Relaxed structures: Pm-3m TmAu(110) on P42/mnm SnO2(110)

4 cells of TmAu(110) on 3 of SnO2(110), with [001] along [1-10]; the film is strained by −3.1% and −4.3% in the plane and +3.9% along its normal. The learned potential PET-MAD placed the film on the substrate, for up to three pairs of terminations. DFT then relaxed up to 6 Å on each side of the interface, with the rest of the substrate held and the rest of the film rigid, and the same atoms of each slab alone.

The interface (20 Au, 72 O, 36 Sn and 20 Tm atoms), relaxed in r2SCAN+rVV10:
148
Lattice="0 6.7203 0 -9.6145 0 0 0 0 46.08" pbc="T T F"
O -6.411 0 7.058
O -3.206 0 7.058
O -0.001 0 7.058
O -8.012 2.111 8.231
O -4.807 2.111 8.231
O -1.602 2.111 8.231
O -8.013 4.6 8.228
O -4.808 4.6 8.228
O -1.603 4.6 8.228
Sn -8.012 6.716 8.223
Sn -4.808 6.716 8.223
Sn -1.603 6.716 8.223
Sn -6.411 3.356 8.493
Sn -3.206 3.356 8.493
Sn -0.001 3.356 8.493
O -9.613 6.716 9.67
O -6.408 6.716 9.67
O -3.203 6.716 9.67
O -6.41 3.359 10.486
O -3.205 3.359 10.486
O -0.001 3.359 10.486
Sn -6.41 6.718 11.717
Sn -3.205 6.718 11.717
Sn 0 6.718 11.717
O -8.012 1.313 11.764
O -4.807 1.313 11.764
O -1.602 1.313 11.764
Sn -8.012 3.358 11.806
Sn -4.808 3.358 11.806
Sn -1.603 3.358 11.806
O -8.012 5.403 11.765
O -4.807 5.403 11.765
O -1.603 5.403 11.765
O -6.41 3.36 13.063
O -3.205 3.36 13.063
O 0 3.36 13.063
O -6.41 0 13.811
O -3.205 0 13.811
O 0 0 13.811
Sn -8.012 0 15.117
Sn -4.807 0 15.117
Sn -1.602 0 15.117
O -8.012 2.054 15.117
O -4.807 2.054 15.117
O -1.602 2.054 15.117
Sn -6.41 3.36 15.117
Sn -3.205 3.36 15.117
Sn 0 3.36 15.117
O -8.012 4.666 15.117
O -4.807 4.666 15.117
O -1.602 4.666 15.117
O -6.41 0 16.423
O -3.205 0 16.423
O 0 0 16.423
O -6.41 3.36 17.171
O -3.205 3.36 17.171
O 0 3.36 17.171
Sn -6.41 0 18.477
Sn -3.205 0 18.477
Sn 0 0 18.477
O -8.012 1.306 18.477
O -4.807 1.306 18.477
O -1.602 1.306 18.477
Sn -8.012 3.36 18.477
Sn -4.807 3.36 18.477
Sn -1.602 3.36 18.477
O -8.012 5.414 18.477
O -4.807 5.414 18.477
O -1.602 5.414 18.477
O -6.41 3.36 19.783
O -3.205 3.36 19.783
O 0 3.36 19.783
O -6.41 0 20.531
O -3.205 0 20.531
O 0 0 20.531
Sn -6.392 3.364 21.761
Sn -3.204 3.36 21.813
Sn -0.017 3.365 21.761
O -8.011 4.647 21.804
O -4.794 4.665 21.791
O -1.615 4.665 21.791
O -4.809 2.047 21.855
O -1.6 2.047 21.856
Sn -8.012 6.697 21.897
Sn -4.812 6.712 21.862
Sn -1.597 6.712 21.862
O -8.012 2.053 21.967
O -6.401 6.619 23.243
O -0.007 6.621 23.243
O -3.205 6.673 23.206
O -6.353 3.568 23.774
O -0.055 3.568 23.774
O -3.204 3.439 23.867
Sn -8.011 3.383 24.832
O -4.923 1.442 24.895
O -1.484 1.442 24.895
Sn -4.846 3.406 25.11
Sn -1.562 3.406 25.109
Sn -3.204 0.308 25.236
O -8.011 1.382 25.226
O -8.011 5.38 25.327
Sn -6.343 0.022 25.381
Sn -0.065 0.021 25.381
O -4.67 5.337 25.57
O -1.737 5.337 25.568
O -9.366 3.355 26.443
O -6.657 3.356 26.444
O -3.203 3.213 26.493
Tm -8.014 1.819 27.576
Tm -8.006 4.986 27.603
Tm -3.205 5.168 27.556
Tm -3.198 1.785 28.103
Au -5.747 0.088 28.358
Au -0.658 0.08 28.359
Au -5.596 3.443 28.689
Au -0.808 3.455 28.689
Au -8.007 0.12 30.277
Au -3.199 6.605 30.305
Au -8.007 3.347 30.363
Au -3.199 3.486 30.706
Tm -5.571 1.698 30.819
Tm -0.826 1.699 30.816
Tm -5.678 5.149 30.809
Tm -0.72 5.151 30.815
Au -5.603 0.097 33.305
Au -0.796 0.097 33.305
Tm -8.007 1.777 33.305
Tm -3.199 1.777 33.305
Au -5.603 3.457 33.305
Au -0.796 3.457 33.305
Tm -8.007 5.137 33.305
Tm -3.199 5.137 33.305
Tm -5.605 1.78 35.899
Tm -0.797 1.78 35.899
Tm -5.605 5.141 35.899
Tm -0.797 5.141 35.899
Au -8.008 0.102 36.255
Au -3.201 0.102 36.255
Au -8.008 3.463 36.255
Au -3.201 3.463 36.255
Au -5.608 0.102 38.363
Au -0.801 0.102 38.363
Au -5.608 3.463 38.363
Au -0.801 3.463 38.363
Tm -8.01 1.783 38.796
Tm -3.203 1.783 38.796
Tm -8.01 5.143 38.796
Tm -3.203 5.143 38.796

The strained slab of Pm-3m TmAu(110) alone (20 Au and 20 Tm atoms), relaxed in r2SCAN+rVV10:
40
Lattice="0 6.7203 0 -9.6145 0 0 0 0 24" pbc="T T F"
Tm -3.194 1.781 6.716
Tm -8.001 5.141 6.716
Tm -7.996 1.781 6.752
Tm -3.189 5.141 6.752
Au -5.595 0.097 7.095
Au -0.788 0.105 7.094
Au -5.595 3.465 7.094
Au -0.788 3.457 7.095
Au -7.998 0.024 9.23
Au -3.19 0.179 9.232
Au -3.191 3.384 9.23
Au -7.998 3.539 9.232
Tm -5.641 1.781 9.467
Tm -0.739 1.781 9.47
Tm -5.546 5.141 9.47
Tm -0.834 5.142 9.467
Au -5.593 0.102 11.987
Au -0.786 0.102 11.987
Tm -7.997 1.782 11.987
Tm -3.189 1.782 11.987
Au -5.593 3.462 11.987
Au -0.786 3.462 11.987
Tm -7.997 5.142 11.987
Tm -3.189 5.142 11.987
Tm -5.595 1.786 14.581
Tm -0.787 1.786 14.581
Tm -5.595 5.146 14.581
Tm -0.787 5.146 14.581
Au -7.999 0.108 14.937
Au -3.192 0.108 14.937
Au -7.999 3.468 14.937
Au -3.192 3.468 14.937
Au -5.598 0.108 17.045
Au -0.791 0.108 17.045
Au -5.598 3.468 17.045
Au -0.791 3.468 17.045
Tm -8.001 1.788 17.478
Tm -3.193 1.788 17.478
Tm -8.001 5.148 17.478
Tm -3.193 5.148 17.478
